Computed properties of Zr6Sn3N2 (C2/m)

Zr6Sn3N2 was modelled from Zr6C3N2 (C2/m; itself a constructed crystal) by replacing C by Sn.

Structure relaxed by r2SCAN in the program VASP. Also run on that structure: BEEF-vdW (VASP). Relaxed separately: PBEsol (VASP) and the machine-learned potential MACE-MPA-0.

Computing times, on virtual CPUs of a shared Intel Xeon server
Method | k-points | One run
r2SCAN (VASP) | 6×6×6 | not given
r2SCAN (GPAW) | 6×6×6 | 22 min on 8 CPUs
PBEsol (VASP) | 6×6×6 | not given
BEEF-vdW (VASP) | 6×6×6 | not given
MACE-MPA-0 | n/a | under 1 s on 1 CPU
One run is the wall time to compute the 11-atom cell from scratch, at fixed geometry with those k-points, plus any analysis of its bands, orbitals and charges, which differs between methods.

The cell's proportions changed by 36% as it relaxed. BEEF-vdW is a GGA with nonlocal correlation for dispersion forces, fitted with surface chemistry in mind. The density of states is a broadened average over interpolated bands, and can be 20% or more from the value at the Fermi level itself.

Method | Formation energy (eV/atom) | Volume per atom (Å³) | Bulk modulus (GPa) | Density of states within 0.4 eV of E_F (states/eV per atom)
r2SCAN | −0.933 | 19.36 | n/a | 0.58
PBEsol | −0.979 | 18.79 | n/a | 0.61
MACE-MPA-0 | −0.887 | 19.13 | 120 | n/a
BEEF-vdW | n/a | n/a | n/a | 0.63

It has no band gap in r2SCAN, and the states at the Fermi level are mainly Zr d.

At 0 K, MACE-MPA-0 finds no imaginary vibration in a supercell of 44 atoms.

data_Zr6Sn3N2
_symmetry_space_group_name_H-M 'C2/m'
_symmetry_Int_Tables_number 12
_cell_length_a 5.791
_cell_length_b 10.062
_cell_length_c 7.548
_cell_angle_alpha 90
_cell_angle_beta 104.4
_cell_angle_gamma 90
loop_
_atom_site_label
_atom_site_fract_x
_atom_site_fract_y
_atom_site_fract_z
Sn1 0 0 0
Sn2 0 0.3436 0
N1 0 0.1667 0.5
Zr1 0.2046 0 0.6674
Zr2 0.267 0.1774 0.3282